Relaxed structures: amorphous Si75Zr25 oxide

A learned potential made each cell by melting and quenching, and DFT then relaxed it at 0 K.

A cell of the glass, with its volume free (O68Si25Zr9), relaxed in r2SCAN+rVV10:
102
Lattice="11.5013 0 0 0 11.5013 0 0 0 11.5013" pbc="T T T"
O 2.662 2.041 0.241
Si 10.754 8.261 0.26
O 9.523 9.309 0.258
O 6.66 1.694 0.373
Si 3.35 3.514 0.552
Si 7.919 9.196 0.555
O 7.255 10.648 0.557
O 11.326 1.841 0.914
O 10.342 6.857 0.866
O 0.552 8.859 0.945
O 2.177 4.52 1.001
O 2.598 10.542 1.088
O 10.575 4.337 1.182
O 5.12 6.594 1.255
Si 6.725 0.43 1.392
O 8.18 5.516 1.415
Zr 3.35 0.742 1.744
Si 9.758 5.608 1.707
O 2.868 7.953 1.754
Si 1.882 9.247 1.754
O 5.204 0.202 1.893
Si 10.78 2.909 1.968
O 4.162 3.147 1.954
O 7.732 8.462 1.98
Zr 6.846 6.703 2.218
Si 4.032 7.053 2.374
O 9.319 2.659 2.63
O 7.705 0.648 2.671
Zr 1.888 4.507 2.984
O 0.955 6.269 3.008
O 0.415 3.201 3.095
O 3.658 5.688 3.183
O 9.94 5.871 3.342
O 1.507 9.626 3.293
Si 8.089 2.022 3.449
O 4.998 7.943 3.381
O 2.395 0.628 3.476
O 6.69 2.853 3.556
Zr 5.143 4.055 3.673
O 6.353 5.56 3.754
O 3.965 10.232 4.02
Si 11.31 6.312 4.126
Si 2.405 10.664 4.179
O 3.152 3.423 4.474
Si 4.933 9.079 4.564
O 6.456 9.662 4.689
O 11.042 7.731 4.875
O 8.636 1.853 4.968
O 0.418 5.311 5.287
O 8.962 9.158 5.599
O 1.982 10.532 5.703
Si 7.361 9.2 5.929
O 4.905 4.095 6.024
O 4.45 8.547 5.994
Si 3.352 3.363 6.087
Si 10.075 8.108 6.089
O 6.987 7.624 6.183
O 2.579 6.606 6.31
Si 8.448 2.052 6.546
Si 1.434 5.533 6.577
O 9.357 6.641 6.635
O 6.882 2.529 6.834
O 2.149 4.102 6.827
O 3.635 2.032 6.912
O 7.128 5.147 6.96
Si 6.124 3.907 7.132
Si 7.77 6.588 7.102
O 8.667 0.625 7.239
O 9.436 3.119 7.263
O 7.102 10.053 7.253
Si 1.964 10.438 7.312
O 10.751 8.446 7.507
Zr 3.703 7.692 7.633
O 0.483 10.951 7.7
O 0.547 5.913 7.879
O 2.188 8.954 7.968
O 3.143 11.3 7.981
Si 7.945 11.056 8.213
Si 3.29 1.358 8.395
O 5.502 3.912 8.637
Zr 10.479 6.636 8.689
O 7.917 7.107 8.656
O 3.755 5.927 8.808
O 5.429 8.093 8.768
Si 9.486 3.34 8.911
O 9.111 10.262 8.983
O 1.949 1.919 9.065
Zr 11.029 9.999 9.099
O 9.741 4.932 9.182
O 6.974 0.259 9.257
O 4.527 1.529 9.396
O 8.018 2.986 9.461
O 10.648 2.467 9.588
Si 4.804 5.073 9.645
Si 6.579 7.437 9.662
Zr 6.382 1.97 9.946
O 11.057 8.034 10.137
O 6.069 5.963 10.159
O 0.262 11.187 10.463
Zr 0.625 1.595 10.565
O 4.295 4.108 10.867
O 7.212 8.259 10.901

A cell of the glass, with its volume free (O66Si25Zr8), relaxed in r2SCAN+rVV10:
99
Lattice="11.5724 0 0 0 11.5724 0 0 0 11.5724" pbc="T T T"
Si 2.104 3.202 0.05
O 3.599 3.816 0.044
O 6.256 0.691 0.43
O 11.322 8.069 0.364
Si 10.873 9.657 0.472
O 7.817 2.716 0.629
Si 8.142 8.666 0.556
O 9.589 0.915 0.793
Si 10.413 6.792 0.766
O 4.009 7.226 0.811
O 8.874 7.235 0.869
O 2.703 0.428 1.394
Zr 4.628 11.2 1.37
O 1.538 2.729 1.49
O 10.888 5.929 2.022
O 7.587 9.304 1.952
O 4.395 9.435 2.047
O 10.909 10.017 2.038
Zr 7.973 1.011 2.188
Si 4.342 7.812 2.284
Si 1.797 1.4 2.382
O 5.864 7.402 2.659
O 0.448 0.651 2.823
O 6.243 0.078 2.884
Si 7.024 8.4 3.23
Si 10.829 11.15 3.187
O 9.355 0.225 3.308
O 7.73 2.543 3.321
O 0.833 7.442 3.435
O 3.394 7.42 3.546
O 2.756 1.81 3.621
Si 11.443 6.155 3.562
O 8.163 7.521 3.851
O 0.716 4.812 3.993
O 10.09 3.446 4.069
O 4.228 11.157 4.126
O 2.163 9.602 4.191
Si 2.063 7.989 4.312
O 6.361 9.451 4.283
Si 5.84 10.968 4.318
Si 8.543 3.189 4.549
O 11.033 10.435 4.609
O 10.362 6.352 4.707
Si 11.471 3.712 4.865
O 0.73 2.342 5.046
O 7.826 4.544 5.014
Si 3.074 10.554 5.116
Si 2.224 1.752 5.163
Zr 8.495 6.341 5.454
O 2.121 0.19 5.624
O 6.347 0.121 5.651
O 8.656 2.109 5.732
O 1.818 7.673 5.893
Si 10.486 10.303 6.12
O 9.091 9.478 6.247
O 3.146 2.425 6.29
O 3.863 9.842 6.315
O 11.206 4.146 6.407
O 7.316 7.579 6.554
O 10.202 0.192 6.764
O 0.11 9.549 6.88
Si 9.116 1.356 7.06
Si 1.12 8.331 7.244
O 9.226 5.837 7.35
Si 7.985 8.828 7.291
Si 6.477 11.498 7.275
O 6.82 9.934 7.64
O 7.757 0.797 7.724
Si 11.198 3.356 7.803
O 5.073 0.24 8.025
O 9.896 2.422 8.014
O 0.219 7.219 8.003
O 0.976 2.542 8.108
Zr 2.859 1.974 8.211
O 2.21 8.919 8.265
Zr 3.904 9.969 8.311
O 8.859 8.331 8.598
Zr 10.058 6.743 8.723
O 2.576 0.004 8.89
O 3.743 3.545 8.992
O 11.065 4.543 8.961
O 4.67 8.451 9.321
O 8.144 1.575 10.17
O 5.258 5.423 10.248
Si 4.583 3.973 10.299
O 5.717 2.81 10.419
O 2.086 1.906 10.624
Si 11.155 4.403 10.571
Zr 5.204 7.345 10.78
Zr 2.101 11.455 10.848
O 10.299 3.14 11.039
O 10.448 5.839 10.951
Si 6.816 1.909 11.091
O 1.082 4.353 11.1
O 3.913 10.687 11.126
O 6.885 8.319 11.195
O 0.367 10.535 11.206
Si 9.167 2.066 11.369
O 9.305 9.653 11.535

A cell of the glass, with its volume free (O68Si25Zr9), relaxed in r2SCAN+rVV10:
102
Lattice="11.4436 0 0 0 11.4436 0 0 0 11.4436" pbc="T T T"
Si 8.146 5.098 0.101
O 4.093 4.046 0.239
O 6.389 8.034 0.24
O 7.154 3.873 0.446
O 0.527 3.413 0.529
O 4.79 10.523 0.622
O 2.728 6.243 0.667
Si 1.313 2.032 0.878
O 7.748 1.351 1.036
Si 10.853 4.49 0.985
O 0.063 5.986 1.031
O 7.879 10.134 1.052
Zr 8.977 8.425 1.198
O 8.255 6.162 1.381
O 2.021 10.193 1.357
Si 7.017 2.695 1.534
Si 4.078 3.222 1.612
O 0.352 1.086 1.72
O 5.432 2.349 1.704
Zr 5.748 9.354 1.699
Si 1.521 6.234 1.762
Si 8.092 0.05 1.938
O 2.653 2.443 1.851
O 10.558 9.203 1.938
O 10.188 4.094 2.422
O 1.601 7.698 2.419
Si 2.433 9.098 2.499
O 4.031 8.786 2.582
O 9.472 0.146 2.676
Zr 11.389 10.883 2.683
O 1.607 4.997 2.773
O 7.597 8.049 2.849
O 7.728 3.228 2.893
O 4.08 4.166 2.943
O 6.011 5.926 2.867
Si 7.536 6.439 2.861
O 6.8 11.269 2.964
Si 8.994 4.05 3.518
O 1.686 9.83 3.808
Si 4.926 5.241 3.85
O 8.453 5.566 3.86
Zr 2.029 3.56 4.121
O 4.678 11.102 4.225
O 0.963 1.884 4.256
Si 6.138 0.311 4.399
O 3.828 6.274 4.371
O 5.978 1.891 4.669
O 11.085 11.093 4.738
O 9.514 3.387 4.864
O 5.608 4.414 5.056
O 3.537 2.72 5.204
Si 0.354 0.954 5.431
O 0.947 4.531 5.418
Si 5.107 2.944 5.591
O 7.003 11.139 5.612
Zr 0.747 9.232 5.73
Zr 3.391 10.969 5.72
O 1.263 7.157 5.764
O 10.298 8.72 5.836
O 3.042 9.07 5.961
O 1.542 0.133 6.192
Zr 3.639 7.128 6.153
Si 9.563 2.743 6.346
Si 0.473 5.808 6.269
O 10.306 6.004 6.307
O 10.918 1.852 6.449
O 8.315 1.757 6.501
O 5.554 7.296 6.525
O 7.778 8.584 6.769
Si 7.893 0.248 6.872
Si 9.274 9.154 6.997
O 9.198 10.77 7.029
O 5.342 2.73 7.167
O 3.4 5.397 7.161
O 7.812 6.034 7.339
O 4.383 11.38 7.282
Si 6.895 7.389 7.403
O 9.426 3.886 7.487
Si 9.338 5.51 7.531
O 0.942 9.345 7.681
O 0.879 5.506 7.832
O 7.065 0.294 8.255
Si 2.382 5.752 8.35
Zr 5.314 1.168 8.442
O 2.635 7.412 8.395
O 9.753 8.663 8.452
O 9.915 6.1 8.928
O 6.446 7.754 8.94
Si 1.61 8.613 8.944
Si 10.292 7.572 9.5
O 2.641 5.05 9.764
O 0.442 7.805 9.751
O 2.468 9.623 9.848
O 4.362 0.835 10.08
O 7.413 5.908 10.387
Si 6.25 7.058 10.385
O 4.811 6.319 10.487
O 9.515 7.82 10.885
Si 3.58 5.435 11.02
O 1.891 1.22 11.085
Zr 3.094 11.057 11.06
O 9.641 4.546 11.333
